Relaxed structures from a DFT study of CH2CHCH2 adsorbed on Si-terminated MnP-type RhSi(011) (axes b < a < c)

They can include metastable forms and reference structures, such as a clean host or a free molecule. Learned potentials proposed many of the starting structures, and made any amorphous part.

A slab (C3H5Rh48Si48), relaxed in rev-vdW-DF2 with the first 48 atoms held:
104
Lattice="13.2151 0 0 -5.5688 11.9845 0 0 0 22.5" pbc="T T F"
Si 12.645 1.027 6
Si 5.431 1.414 6
Si 7.949 4.023 6
Si 0.735 4.41 6
Si 3.253 7.019 6
Si 9.255 7.406 6
Si -1.443 10.016 6
Si 4.559 10.403 6
Rh 10.353 0.718 6.726
Rh 1.421 2.201 6.726
Rh 5.657 3.714 6.726
Rh 9.94 5.197 6.726
Rh 0.961 6.71 6.726
Rh 5.244 8.194 6.726
Rh -3.735 9.707 6.726
Rh 0.548 11.19 6.726
Rh 3.475 0.243 6.992
Rh 7.711 1.756 6.992
Rh -1.221 3.239 6.992
Rh 3.015 4.752 6.992
Rh 7.298 6.235 6.992
Rh -1.681 7.748 6.992
Rh 2.602 9.231 6.992
Rh 6.838 10.744 6.992
Si 3.701 2.543 7.718
Si 9.702 2.93 7.718
Si -0.995 5.539 7.718
Si 5.006 5.926 7.718
Si 7.524 8.535 7.718
Si 0.31 8.922 7.718
Si 2.828 11.531 7.718
Si -4.386 11.918 7.718
Si 0.161 2.173 8.795
Si 6.162 2.559 8.795
Si 8.68 5.169 8.795
Si 1.466 5.556 8.795
Si 3.984 8.165 8.795
Si -3.23 8.552 8.795
Si -0.712 11.161 8.795
Si 5.289 11.548 8.795
Rh 6.848 0.35 9.521
Rh 11.084 1.863 9.521
Rh 2.152 3.346 9.521
Rh 6.388 4.859 9.521
Rh -2.544 6.343 9.521
Rh 1.692 7.856 9.521
Rh 5.975 9.339 9.521
Rh -3.004 10.852 9.521
Rh 4.23 1.396 9.729
Rh 8.44 2.916 9.736
Rh -0.472 4.395 9.735
Rh 3.743 5.918 9.733
Rh 8.048 7.387 9.729
Rh -0.962 8.902 9.715
Rh 3.364 10.389 9.697
Rh 7.567 11.91 9.735
Si 1.072 10.077 10.407
Si 9.112 0.706 10.495
Si 1.933 1.086 10.473
Si 4.431 3.703 10.48
Si 10.448 4.079 10.488
Si -0.253 6.699 10.509
Si 5.754 7.073 10.472
Si 8.241 9.695 10.48
Si 4.736 9.454 11.647
Si -2.425 9.754 11.644
Si 5.663 0.438 11.72
Si 11.691 0.795 11.674
Si 0.912 3.484 11.674
Si 7.024 3.771 11.673
Si 9.449 6.455 11.67
Si 2.274 6.802 11.71
Rh 2.427 9.155 12.126
Rh 3.318 0.156 12.24
Rh -1.666 7.56 12.249
Rh 7.707 1.558 12.286
Rh -1.384 3.168 12.268
Rh 3.017 4.581 12.259
Rh 7.139 6.158 12.251
Rh -0.205 10.122 12.329
Rh 6.834 10.569 12.266
Rh 0.716 1.171 12.489
Rh 5.02 2.633 12.5
Rh 9.243 4.167 12.509
Rh 0.337 5.661 12.54
Rh 4.532 7.157 12.484
Rh 8.831 8.629 12.506
Rh 4.13 11.613 12.487
Si 2.718 2.341 13.016
Si 5.245 4.944 13.03
Si 6.523 8.333 13.033
Si -4.156 10.945 13.035
Si 9.921 1.934 13.065
Si -1.974 5.354 13.073
Si 0.579 8.03 13.248
Si 1.83 11.209 13.228
C 1.53 10.91 15.249
C 0.744 8.49 15.254
C 0.522 9.902 15.303
H -0.52 10.242 15.261
H 1.74 8.142 15.556
H 2.527 10.628 15.61
H 1.213 11.905 15.583
H -0.072 7.886 15.669

A slab (C3H5Rh48Si48), relaxed in rev-vdW-DF2 with the first 48 atoms held:
104
Lattice="13.2151 0 0 -5.5688 11.9845 0 0 0 22.5" pbc="T T F"
Si 12.645 1.027 6
Si 5.431 1.414 6
Si 7.949 4.023 6
Si 0.735 4.41 6
Si 3.253 7.019 6
Si 9.255 7.406 6
Si -1.443 10.016 6
Si 4.559 10.403 6
Rh 10.353 0.718 6.726
Rh 1.421 2.201 6.726
Rh 5.657 3.714 6.726
Rh 9.94 5.197 6.726
Rh 0.961 6.71 6.726
Rh 5.244 8.194 6.726
Rh -3.735 9.707 6.726
Rh 0.548 11.19 6.726
Rh 3.475 0.243 6.992
Rh 7.711 1.756 6.992
Rh -1.221 3.239 6.992
Rh 3.015 4.752 6.992
Rh 7.298 6.235 6.992
Rh -1.681 7.748 6.992
Rh 2.602 9.231 6.992
Rh 6.838 10.744 6.992
Si 3.701 2.543 7.718
Si 9.702 2.93 7.718
Si -0.995 5.539 7.718
Si 5.006 5.926 7.718
Si 7.524 8.535 7.718
Si 0.31 8.922 7.718
Si 2.828 11.531 7.718
Si -4.386 11.918 7.718
Si 0.161 2.173 8.795
Si 6.162 2.559 8.795
Si 8.68 5.169 8.795
Si 1.466 5.556 8.795
Si 3.984 8.165 8.795
Si -3.23 8.552 8.795
Si -0.712 11.161 8.795
Si 5.289 11.548 8.795
Rh 6.848 0.35 9.521
Rh 11.084 1.863 9.521
Rh 2.152 3.346 9.521
Rh 6.388 4.859 9.521
Rh -2.544 6.343 9.521
Rh 1.692 7.856 9.521
Rh 5.975 9.339 9.521
Rh -3.004 10.852 9.521
Rh 4.22 1.395 9.729
Rh 8.442 2.918 9.727
Rh -0.472 4.39 9.717
Rh 3.744 5.917 9.732
Rh 8.046 7.388 9.728
Rh -0.95 8.911 9.733
Rh 7.564 11.912 9.725
Rh 3.36 10.398 9.753
Si 9.149 0.707 10.535
Si 1.924 1.085 10.471
Si 4.426 3.703 10.477
Si 10.453 4.072 10.468
Si -0.268 6.697 10.485
Si 5.75 7.075 10.473
Si 8.256 9.699 10.471
Si 1.056 10.07 10.489
Si 5.615 0.469 11.655
Si 11.623 0.821 11.693
Si 0.906 3.467 11.658
Si 7.002 3.77 11.653
Si 9.442 6.454 11.668
Si 2.299 6.791 11.663
Si 4.728 9.445 11.658
Si -2.375 9.783 11.664
Rh -1.388 3.177 12.226
Rh 7.132 6.157 12.242
Rh 6.835 10.564 12.233
Rh 3.307 0.175 12.251
Rh 7.732 1.569 12.252
Rh 3.009 4.578 12.257
Rh -1.685 7.57 12.266
Rh 2.423 9.145 12.271
Rh 0.69 1.166 12.475
Rh 5.006 2.635 12.498
Rh 9.215 4.156 12.459
Rh 0.315 5.641 12.507
Rh 4.532 7.16 12.494
Rh 8.839 8.633 12.494
Rh -0.157 10.165 12.514
Rh 4.148 11.567 12.605
Si 2.692 2.344 13.031
Si 5.239 4.943 13.032
Si -1.996 5.316 13.049
Si 6.54 8.33 13.022
Si -4.158 10.947 13.016
Si 1.828 11.357 13.045
Si 0.538 7.942 13.066
Si 9.916 2.013 13.293
H 6.021 11.772 14.672
C 10.536 0.018 14.863
H 4.419 9.915 14.909
C 4.082 10.95 14.979
C 10.197 1.452 15.109
H 3.104 11.108 15.44
H 11.011 2.007 15.595
H 9.261 1.572 15.675

A slab (C3H5Rh48Si48), relaxed in rev-vdW-DF2 with the first 48 atoms held:
104
Lattice="13.2151 0 0 -5.5688 11.9845 0 0 0 22.5" pbc="T T F"
Si 12.645 1.027 6
Si 5.431 1.414 6
Si 7.949 4.023 6
Si 0.735 4.41 6
Si 3.253 7.019 6
Si 9.255 7.406 6
Si -1.443 10.016 6
Si 4.559 10.403 6
Rh 10.353 0.718 6.726
Rh 1.421 2.201 6.726
Rh 5.657 3.714 6.726
Rh 9.94 5.197 6.726
Rh 0.961 6.71 6.726
Rh 5.244 8.194 6.726
Rh -3.735 9.707 6.726
Rh 0.548 11.19 6.726
Rh 3.475 0.243 6.992
Rh 7.711 1.756 6.992
Rh -1.221 3.239 6.992
Rh 3.015 4.752 6.992
Rh 7.298 6.235 6.992
Rh -1.681 7.748 6.992
Rh 2.602 9.231 6.992
Rh 6.838 10.744 6.992
Si 3.701 2.543 7.718
Si 9.702 2.93 7.718
Si -0.995 5.539 7.718
Si 5.006 5.926 7.718
Si 7.524 8.535 7.718
Si 0.31 8.922 7.718
Si 2.828 11.531 7.718
Si -4.386 11.918 7.718
Si 0.161 2.173 8.795
Si 6.162 2.559 8.795
Si 8.68 5.169 8.795
Si 1.466 5.556 8.795
Si 3.984 8.165 8.795
Si -3.23 8.552 8.795
Si -0.712 11.161 8.795
Si 5.289 11.548 8.795
Rh 6.848 0.35 9.521
Rh 11.084 1.863 9.521
Rh 2.152 3.346 9.521
Rh 6.388 4.859 9.521
Rh -2.544 6.343 9.521
Rh 1.692 7.856 9.521
Rh 5.975 9.339 9.521
Rh -3.004 10.852 9.521
Rh 4.228 1.394 9.722
Rh 8.44 2.918 9.731
Rh -0.472 4.39 9.732
Rh 3.747 5.918 9.733
Rh 8.049 7.383 9.717
Rh -0.953 8.916 9.729
Rh 3.357 10.383 9.727
Rh 7.562 11.905 9.741
Si 9.124 0.703 10.474
Si 1.951 1.073 10.452
Si 4.43 3.702 10.49
Si 10.451 4.072 10.479
Si -0.27 6.702 10.475
Si 5.765 7.083 10.478
Si 8.239 9.709 10.481
Si 1.058 10.072 10.472
Si 11.693 0.788 11.645
Si 5.606 0.461 11.663
Si 0.927 3.46 11.672
Si 7.004 3.779 11.67
Si 9.427 6.424 11.653
Si 2.31 6.768 11.663
Si 4.794 9.405 11.695
Si -2.434 9.798 11.713
Rh 3.31 0.159 12.232
Rh 7.121 6.14 12.23
Rh -1.696 7.569 12.241
Rh 2.448 9.147 12.237
Rh 7.713 1.565 12.257
Rh -1.377 3.156 12.259
Rh 3.015 4.559 12.266
Rh 6.819 10.575 12.302
Rh 0.707 1.144 12.408
Rh 8.816 8.586 12.404
Rh 5.018 2.635 12.505
Rh 9.238 4.149 12.501
Rh 0.312 5.636 12.498
Rh 4.531 7.138 12.456
Rh -0.166 10.148 12.487
Rh 4.145 11.612 12.488
Si 9.937 1.936 13.038
Si 2.702 2.303 13.047
Si -1.986 5.336 13.035
Si 0.541 7.944 13.02
Si 1.839 11.314 13.025
Si 5.247 4.944 13.071
Si -4.153 10.913 13.241
Si 6.556 8.301 13.261
C 6.877 10.503 14.574
H 6.175 11.317 14.792
C 6.368 9.125 14.966
C -4.901 10.825 14.989
H 5.297 9.14 15.226
H -4.825 11.808 15.482
H -4.462 10.057 15.644
H 6.934 8.658 15.787

A slab (C3H5Rh48Si48), relaxed in rev-vdW-DF2 with the first 48 atoms held:
104
Lattice="13.2151 0 0 -5.5688 11.9845 0 0 0 22.5" pbc="T T F"
Si 12.645 1.027 6
Si 5.431 1.414 6
Si 7.949 4.023 6
Si 0.735 4.41 6
Si 3.253 7.019 6
Si 9.255 7.406 6
Si -1.443 10.016 6
Si 4.559 10.403 6
Rh 10.353 0.718 6.726
Rh 1.421 2.201 6.726
Rh 5.657 3.714 6.726
Rh 9.94 5.197 6.726
Rh 0.961 6.71 6.726
Rh 5.244 8.194 6.726
Rh -3.735 9.707 6.726
Rh 0.548 11.19 6.726
Rh 3.475 0.243 6.992
Rh 7.711 1.756 6.992
Rh -1.221 3.239 6.992
Rh 3.015 4.752 6.992
Rh 7.298 6.235 6.992
Rh -1.681 7.748 6.992
Rh 2.602 9.231 6.992
Rh 6.838 10.744 6.992
Si 3.701 2.543 7.718
Si 9.702 2.93 7.718
Si -0.995 5.539 7.718
Si 5.006 5.926 7.718
Si 7.524 8.535 7.718
Si 0.31 8.922 7.718
Si 2.828 11.531 7.718
Si -4.386 11.918 7.718
Si 0.161 2.173 8.795
Si 6.162 2.559 8.795
Si 8.68 5.169 8.795
Si 1.466 5.556 8.795
Si 3.984 8.165 8.795
Si -3.23 8.552 8.795
Si -0.712 11.161 8.795
Si 5.289 11.548 8.795
Rh 6.848 0.35 9.521
Rh 11.084 1.863 9.521
Rh 2.152 3.346 9.521
Rh 6.388 4.859 9.521
Rh -2.544 6.343 9.521
Rh 1.692 7.856 9.521
Rh 5.975 9.339 9.521
Rh -3.004 10.852 9.521
Rh 4.22 1.394 9.729
Rh 8.442 2.921 9.719
Rh -0.472 4.391 9.715
Rh 3.743 5.918 9.732
Rh 8.046 7.389 9.729
Rh -0.95 8.91 9.733
Rh 7.565 11.913 9.725
Rh 3.365 10.403 9.77
Si 9.149 0.716 10.516
Si 1.923 1.085 10.471
Si 4.425 3.703 10.476
Si 10.452 4.074 10.466
Si -0.269 6.695 10.487
Si 5.749 7.071 10.471
Si 8.255 9.7 10.472
Si 1.057 10.067 10.492
Si 5.609 0.463 11.655
Si 11.63 0.825 11.702
Si 0.907 3.469 11.658
Si 7 3.765 11.651
Si 9.443 6.451 11.666
Si 2.299 6.792 11.666
Si 4.721 9.434 11.661
Si -2.38 9.779 11.659
Rh 7.727 1.561 12.218
Rh -1.387 3.181 12.223
Rh 7.135 6.147 12.238
Rh 6.834 10.566 12.229
Rh 3.305 0.173 12.251
Rh 3.011 4.578 12.258
Rh -1.688 7.567 12.268
Rh 2.42 9.143 12.291
Rh 0.691 1.165 12.478
Rh 5.006 2.631 12.495
Rh 9.214 4.151 12.457
Rh 0.313 5.64 12.508
Rh 4.534 7.154 12.498
Rh 8.839 8.632 12.498
Rh -0.167 10.159 12.506
Rh 4.144 11.568 12.598
Si 2.692 2.344 13.029
Si 5.241 4.936 13.033
Si 6.551 8.309 13
Si -4.154 10.944 13.018
Si 1.819 11.353 13.037
Si -1.999 5.315 13.054
Si 0.533 7.938 13.067
Si 9.908 2.008 13.277
H 6.125 11.17 14.748
C 5.046 11.004 14.789
H 4.707 9.973 14.901
C 9.769 0.066 15.076
C 10.167 1.5 15.114
H 11.23 1.637 15.363
H 3.171 11.818 15.367
H 9.546 2.103 15.791
